Relaxed structures from a DFT study of an O vacancy holding one H in amorphous In-Ga oxide (In:Ga = 1:5)

They can include metastable forms and reference structures, such as a clean host or a free molecule. Learned potentials proposed many of the starting structures, and made any amorphous part.

A periodic cell (Ga60HIn12O107, charge +1), relaxed in HSE06:
180
Lattice="13.1346 0 0 0 13.1346 0 0 0 13.1346" pbc="T T T"
H 2.361 7.516 0.093
O 9.527 1.898 0.202
O 3.991 9.604 0.17
O 6.707 9.652 0.176
Ga 0.391 6.421 0.331
O 1.261 12.7 0.536
Ga 10.478 7.539 0.762
O 9.558 9.111 0.814
O 7.802 4.516 0.929
O 1.749 7.708 0.863
Ga 2.336 9.556 0.901
O 12.032 10.794 0.887
O 5.076 6.947 1.131
O 6.905 0.725 1.171
Ga 0.151 3.394 1.244
O 8.711 11.59 1.232
Ga 3.266 2.048 1.262
In 6.527 2.867 1.446
O 0.345 5.228 1.701
In 5.511 9.059 1.78
Ga 10.182 2.109 1.874
O 4.491 3.186 1.932
Ga 5.363 12.724 1.874
O 1.638 2.523 1.982
O 10.167 6.197 1.99
O 3.663 0.358 2.065
Ga 2.088 12.483 2.12
O 11.898 2.681 2.172
O 11.899 8.125 2.306
Ga 8.724 10.051 2.318
Ga 8.831 5.015 2.369
O 2.32 10.631 2.368
Ga 8.092 12.851 2.482
Ga 12.03 9.977 2.615
O 5.533 11.013 2.572
Ga 4.295 6.353 2.746
O 7.514 8.679 2.703
O 9.557 0.708 3.012
O 9.541 3.483 2.992
In 1.786 6.05 3.134
O 10.362 10.32 3.259
O 4.665 8.067 3.414
O 6.423 0.044 3.53
O 1.16 0.136 3.504
Ga 11.092 6.938 3.466
O 6.487 3.078 3.606
O 7.783 5.814 3.66
Ga 1.445 1.986 3.767
Ga 4.583 3.327 3.844
O 8.131 11.192 3.798
O 0.057 10.579 3.893
Ga 1.753 9.927 4.043
O 4.994 5.161 4.099
Ga 7.882 7.618 4.147
O 1.828 8.156 4.155
In 11.317 3.59 4.273
O 11.899 5.594 4.332
Ga 6.35 11.401 4.33
O 3.107 2.453 4.417
O 9.721 7.77 4.419
O 0.294 3.098 4.583
Ga 6.749 4.647 4.619
Ga 9.79 0.785 4.92
Ga 9.819 10.701 4.963
O 1.287 5.818 5.071
Ga 4.947 8.472 5.167
Ga 1.078 12.511 5.197
O 11.195 1.812 5.289
O 5.048 10.321 5.281
O 2.388 11.192 5.297
O 8.248 1.663 5.517
O 6.653 7.819 5.508
O 4.282 0.136 5.732
In 6.278 1.02 5.754
O 9.793 4.402 5.818
O 9.806 12.312 5.822
Ga 1.919 7.39 5.931
O 11.284 9.655 5.858
O 1.495 1.028 5.965
O 4.987 2.73 6.076
Ga 12.838 5.703 6.113
O 6.706 12.141 6.07
Ga 3.347 1.697 6.21
O 3.732 7.665 6.247
Ga 10.222 8.214 6.2
Ga 4.023 11.545 6.236
O 8.726 9.742 6.284
Ga 0.213 2.568 6.356
O 7.151 4.305 6.388
O 12.976 11.864 6.422
Ga 8.678 3.146 6.49
O 11.463 6.849 6.71
Ga 12.86 9.995 6.671
O 1.254 8.951 6.832
O 12.332 4.075 6.903
O 8.961 7.147 7.011
Ga 10.058 5.672 7.114
In 8.279 11.608 7.244
O 1.781 3.113 7.406
O 3.721 5.292 7.43
O 1.019 6.338 7.407
In 7.363 8.366 7.479
In 5.442 4.213 7.637
O 12.669 1.61 7.868
Ga 12.851 12.932 7.906
O 6.672 1.317 8.043
O 9.388 2.384 8.021
Ga 2.025 4.897 7.971
Ga 4.268 7.086 7.982
O 5.386 8.693 8.075
O 4.06 11.389 8.136
O 3.601 1.402 8.184
O 12.791 9.748 8.519
In 11.336 3.085 8.62
O 5.824 6.139 8.601
O 1.436 12.968 8.568
Ga 1.838 1.715 8.715
O 10.059 4.884 8.755
Ga 1.334 8.692 8.767
O 7.178 10.525 8.835
O 8.784 12.661 8.938
Ga 8.282 1.29 8.985
Ga 5.345 10.273 8.994
Ga 5.183 1.509 9.105
O 2.854 7.519 9.079
O 9.841 10.019 9.099
O 11.697 12.298 9.153
Ga 2.616 11.796 9.349
O 8 7.619 9.41
O 5.361 3.303 9.537
Ga 11.544 10.514 9.574
O 1.961 4.865 9.81
O 2.224 10.055 9.804
Ga 9.443 8.476 10.023
O 12.26 4.349 10.137
Ga 6.73 6.529 10.115
Ga 8.463 11.262 10.223
O 1.247 2.252 10.325
Ga 10.789 5.408 10.339
O 0.636 7.747 10.279
O 10.812 7.273 10.381
O 10.999 1.827 10.494
Ga 2.107 6.542 10.598
Ga 11.245 0.047 10.72
O 5.34 0.627 10.682
O 8.257 1.792 10.777
O 4.776 10.292 10.789
Ga 0.732 3.991 11.017
O 7.206 4.985 11.036
O 2.634 12.645 10.979
Ga 12.288 8.133 11.206
Ga 5.633 3.9 11.272
O 11.784 9.893 11.312
O 9.932 12.061 11.327
Ga 3.11 9.52 11.413
O 8.753 9.538 11.39
O 7.217 11.878 11.48
O 6.268 7.523 11.629
Ga 9.754 2.535 11.656
O 9.879 4.423 11.703
O 12.72 12.776 11.742
O 4.446 5.163 11.752
O 3.178 7.634 11.772
Ga 4.026 0.214 11.876
In 1.144 1.046 12.034
O 1.118 5.629 12.021
In 7.023 0.741 12.111
Ga 5.845 10.869 12.23
Ga 8.356 5.208 12.442
O 6.123 2.653 12.537
Ga 4.75 6.776 12.469
Ga 7.759 8.415 12.494
O 1.472 10.074 12.501
O 3.133 1.63 12.646
O 0.321 2.96 12.619
O 8.888 6.946 12.745
O 12.006 7.271 12.841
Ga 0.198 11.396 12.836
In 10.151 10.833 12.934
O 5.046 12.346 13.076

A periodic cell (Ga60HIn12O107, charge +1), relaxed in r2SCAN:
180
Lattice="13.1346 0 0 0 13.1346 0 0 0 13.1346" pbc="T T T"
O 9.352 1.846 0.173
O 6.613 9.57 0.213
Ga 0.578 6.538 0.37
O 1.032 12.654 0.439
Ga 2.158 9.456 0.582
Ga 10.456 7.542 0.707
O 9.327 9.06 0.715
O 11.643 10.935 0.675
O 7.696 4.583 0.926
O 8.664 11.573 1.038
Ga 3.137 2.123 1.136
Ga 0.071 3.386 1.109
O 4.533 7.261 1.182
O 1.793 7.728 1.178
O 6.865 0.75 1.396
In 6.439 2.946 1.451
O 0.229 5.17 1.54
O 3.478 0.403 1.83
Ga 10.077 2.215 1.79
O 1.528 2.509 1.926
O 4.383 3.261 1.864
In 5.464 9.015 1.881
Ga 5.183 12.826 1.856
O 9.998 6.301 2.042
Ga 1.967 12.421 1.971
O 11.768 2.785 2.055
O 2.273 10.572 2.118
O 11.639 8.246 2.164
Ga 8.233 12.873 2.237
Ga 8.571 10.129 2.26
Ga 11.72 10.082 2.33
Ga 8.679 5.122 2.385
O 5.345 11.058 2.421
Ga 3.091 7.045 2.562
O 9.608 0.755 2.903
O 7.422 8.81 2.879
O 9.393 3.545 2.959
O 10.137 10.431 3.256
O 1.306 0.06 3.497
Ga 11.017 7.112 3.466
O 4.345 8.289 3.478
O 12.964 10.605 3.465
In 1.07 5.372 3.55
O 7.827 11.602 3.555
O 5.583 0.179 3.723
Ga 1.342 1.96 3.724
O 6.283 3.214 3.692
Ga 4.364 3.558 3.684
O 7.646 5.9 3.729
Ga 1.457 9.869 3.663
O 1.713 8.087 3.936
In 11.249 3.845 4.074
O 12.067 5.772 4.062
Ga 6.071 11.535 4.101
O 0.266 3.399 4.279
Ga 7.991 7.718 4.276
O 3.022 2.585 4.359
O 9.791 7.904 4.564
O 4.8 5.12 4.689
Ga 9.859 0.78 4.775
Ga 6.675 4.758 4.769
O 11.236 1.936 5.06
Ga 10.096 10.581 5.081
Ga 4.981 8.602 5.162
In 6.265 1.394 5.284
O 5.103 10.484 5.323
O 1.809 10.687 5.306
Ga 1.467 12.56 5.28
O 8.324 1.675 5.405
O 6.661 7.88 5.543
O 1.174 1.341 5.643
H 4.302 5.205 5.552
O 1.334 5.868 5.584
O 9.796 4.471 5.72
Ga 2.047 7.557 5.678
O 9.796 12.331 5.685
O 11.523 9.672 5.923
O 3.264 13.076 5.909
Ga 3.096 1.873 6.131
Ga 12.804 2.351 6.08
O 3.808 7.666 6.197
O 8.697 9.938 6.219
O 13.007 12.062 6.211
O 6.329 12.577 6.215
O 4.851 2.497 6.304
Ga 8.765 3.143 6.442
O 7.165 4.191 6.431
Ga 0.182 10.178 6.397
Ga 4.56 11.91 6.471
Ga 10.566 8.323 6.748
Ga 13.082 5.651 6.795
O 12.283 3.956 6.852
O 11.602 6.75 6.868
O 1.081 8.545 6.866
O 9.097 7.189 6.974
In 8.135 11.809 7.009
Ga 10.109 5.645 7.117
O 3.869 5.165 7.291
O 2.227 2.845 7.537
In 7.528 8.415 7.482
O 12.496 1.493 7.749
Ga 12.785 12.823 7.843
O 9.472 2.367 7.945
In 5.574 3.991 7.853
Ga 4.344 7.002 7.927
O 5.51 8.578 8.037
O 6.642 1.893 8.215
Ga 2.353 4.609 8.22
O 4.314 11.358 8.193
O 0.926 5.703 8.277
O 0.11 10.201 8.343
O 10.356 9.211 8.527
O 1.352 12.878 8.547
O 3.63 0.749 8.722
In 11.438 3.039 8.705
O 5.779 5.994 8.721
Ga 1.463 8.8 8.725
O 7.333 10.467 8.705
Ga 1.94 1.522 8.803
O 10.143 4.864 8.774
O 8.464 12.78 8.809
O 2.893 7.487 8.942
Ga 5.493 10.148 8.947
O 11.427 12.157 8.897
Ga 8.259 1.473 8.993
Ga 11.674 10.332 9.23
Ga 5.182 1.488 9.288
Ga 2.816 11.969 9.302
O 8.064 7.511 9.417
O 2.484 10.112 9.706
O 4.962 3.276 9.764
Ga 9.598 8.31 9.992
O 2.4 4.689 10.095
Ga 8.211 11.43 10.15
O 1.102 2.195 10.226
O 12.324 4.269 10.206
Ga 6.752 6.487 10.165
O 0.686 7.892 10.185
O 10.949 1.743 10.446
Ga 10.898 5.381 10.395
Ga 2.051 6.53 10.46
O 10.957 7.196 10.525
Ga 11.159 13.065 10.501
O 5.087 10.109 10.712
O 5.472 0.518 10.777
O 8.226 1.796 10.805
Ga 0.85 3.984 11.031
O 7.152 4.862 11.024
O 11.571 9.866 11.02
Ga 3.398 9.355 11.126
O 9.74 12.089 11.103
O 2.631 12.585 11.052
O 8.73 9.503 11.181
Ga 12.475 8.279 11.338
Ga 5.528 3.864 11.421
O 3.285 7.553 11.534
O 12.643 12.683 11.499
Ga 9.745 2.489 11.633
O 7.193 11.791 11.621
O 9.89 4.36 11.717
O 6.272 7.407 11.724
Ga 4.029 0.255 11.878
In 1.085 0.947 11.917
O 1.036 5.74 11.924
In 7.07 0.687 12.214
Ga 5.709 10.825 12.329
O 4.535 4.991 12.37
Ga 8.339 5.165 12.396
O 3.081 1.71 12.511
O 0.35 2.896 12.536
Ga 7.771 8.409 12.467
O 0.815 9.757 12.498
O 6.094 2.535 12.603
Ga 4.641 6.758 12.558
O 8.915 6.898 12.636
In 9.917 10.736 12.64
Ga 13.096 11.36 12.73
O 12.096 7.361 12.904
O 3.736 9.917 12.881
O 5.093 12.436 13.09

A periodic cell (Ga60HIn12O107, charge +1), relaxed in HSE06:
180
Lattice="13.1346 0 0 0 13.1346 0 0 0 13.1346" pbc="T T T"
O 9.381 1.847 0.177
O 6.605 9.564 0.202
Ga 0.581 6.54 0.365
O 1.021 12.683 0.457
Ga 2.154 9.47 0.588
Ga 10.452 7.543 0.708
O 9.329 9.059 0.715
O 11.629 10.94 0.685
O 7.703 4.565 0.925
O 8.673 11.566 1.038
Ga 3.132 2.114 1.141
Ga 0.08 3.385 1.111
O 4.522 7.273 1.173
O 1.789 7.737 1.171
O 6.856 0.747 1.384
In 6.426 2.949 1.44
O 0.248 5.167 1.531
O 3.482 0.398 1.833
Ga 10.093 2.207 1.794
Ga 5.18 12.815 1.847
O 1.534 2.509 1.933
O 4.381 3.251 1.861
In 5.468 9.008 1.872
O 9.99 6.295 2.029
Ga 1.961 12.436 1.98
O 11.78 2.778 2.052
O 2.26 10.591 2.12
O 11.62 8.246 2.164
Ga 8.228 12.87 2.222
Ga 8.572 10.126 2.26
Ga 11.7 10.079 2.336
Ga 8.683 5.112 2.379
O 5.332 11.048 2.409
Ga 3.081 7.06 2.563
O 9.589 0.757 2.903
O 7.416 8.808 2.86
O 9.419 3.549 2.952
O 10.123 10.421 3.275
O 1.308 0.071 3.508
In 1.067 5.375 3.546
Ga 10.998 7.104 3.456
O 4.377 8.271 3.473
O 12.949 10.593 3.463
O 7.809 11.596 3.53
O 5.588 0.165 3.72
Ga 1.342 1.969 3.732
O 6.276 3.208 3.674
Ga 4.361 3.55 3.677
O 7.636 5.882 3.716
Ga 1.449 9.887 3.663
O 1.75 8.117 3.934
O 12.055 5.764 4.034
In 11.258 3.842 4.068
Ga 6.06 11.52 4.079
Ga 7.978 7.704 4.247
O 0.268 3.408 4.271
O 3.026 2.583 4.365
O 9.766 7.886 4.538
O 4.8 5.102 4.685
Ga 9.849 0.779 4.772
Ga 6.67 4.74 4.754
O 11.23 1.934 5.048
Ga 10.078 10.566 5.1
Ga 4.988 8.6 5.158
In 6.265 1.376 5.274
O 5.103 10.489 5.316
O 1.79 10.704 5.302
Ga 1.463 12.573 5.288
O 8.316 1.679 5.405
H 4.307 5.193 5.544
O 6.673 7.893 5.532
O 1.17 1.353 5.647
O 1.315 5.898 5.567
O 9.799 4.464 5.727
Ga 2.051 7.572 5.673
O 9.771 12.329 5.674
O 11.515 9.672 5.94
O 3.26 13.079 5.921
Ga 3.106 1.873 6.134
Ga 12.786 2.336 6.08
O 3.812 7.677 6.199
O 8.678 9.96 6.246
O 13.013 12.069 6.232
O 6.325 12.584 6.232
O 4.868 2.481 6.295
Ga 8.758 3.146 6.442
O 7.16 4.192 6.42
Ga 0.183 10.188 6.405
Ga 4.561 11.911 6.473
Ga 13.095 5.632 6.794
Ga 10.617 8.322 6.812
O 12.291 3.945 6.85
O 11.62 6.737 6.871
O 1.097 8.564 6.864
O 9.134 7.213 6.99
In 8.124 11.823 7.017
Ga 10.117 5.649 7.104
O 3.88 5.16 7.29
In 7.542 8.422 7.461
O 2.259 2.831 7.554
O 12.468 1.489 7.745
In 5.579 3.995 7.846
O 9.462 2.379 7.948
Ga 4.35 7.005 7.924
Ga 12.795 12.832 7.859
O 5.534 8.578 8.035
O 6.645 1.907 8.238
Ga 2.372 4.6 8.227
O 4.312 11.346 8.188
O 0.941 5.68 8.266
O 0.11 10.189 8.346
O 1.365 12.887 8.548
O 10.382 9.21 8.551
O 3.648 0.74 8.738
In 11.431 3.036 8.698
O 5.779 5.994 8.718
Ga 1.469 8.796 8.725
O 7.331 10.491 8.721
Ga 1.971 1.517 8.824
O 10.154 4.861 8.757
O 8.473 12.791 8.805
O 2.893 7.479 8.934
Ga 5.499 10.146 8.947
O 11.458 12.157 8.926
Ga 8.262 1.48 8.999
Ga 5.186 1.5 9.3
Ga 11.693 10.338 9.255
Ga 2.817 11.96 9.303
O 8.061 7.526 9.405
O 2.489 10.106 9.706
O 4.97 3.29 9.758
Ga 9.592 8.313 9.997
O 2.392 4.691 10.098
Ga 8.209 11.452 10.149
O 1.117 2.189 10.235
O 12.314 4.252 10.203
Ga 6.755 6.499 10.154
O 0.685 7.889 10.183
O 10.934 1.738 10.441
Ga 10.885 5.36 10.386
Ga 2.052 6.531 10.459
O 10.938 7.173 10.522
Ga 11.159 13.066 10.518
O 5.081 10.119 10.71
O 5.46 0.54 10.794
O 8.23 1.78 10.814
Ga 0.844 3.985 11.029
O 7.151 4.88 11.024
O 11.57 9.835 11.026
O 2.625 12.587 11.046
Ga 3.396 9.359 11.132
O 9.752 12.059 11.096
O 8.731 9.492 11.193
Ga 12.445 8.233 11.313
Ga 5.532 3.879 11.415
O 3.293 7.553 11.518
O 12.633 12.699 11.53
Ga 9.744 2.484 11.639
O 7.19 11.812 11.617
O 9.872 4.354 11.704
O 6.271 7.409 11.715
Ga 4.016 0.244 11.88
In 1.079 0.953 11.924
O 1.026 5.746 11.915
In 7.05 0.699 12.208
Ga 5.718 10.827 12.321
O 4.549 5.001 12.371
Ga 8.333 5.166 12.398
O 3.074 1.692 12.524
O 0.361 2.9 12.539
Ga 7.767 8.406 12.464
O 0.823 9.798 12.519
O 6.108 2.553 12.598
Ga 4.639 6.766 12.554
O 8.903 6.896 12.646
In 9.916 10.727 12.645
Ga 13.091 11.378 12.762
O 12.093 7.359 12.904
O 3.73 9.911 12.881
O 5.082 12.425 13.084
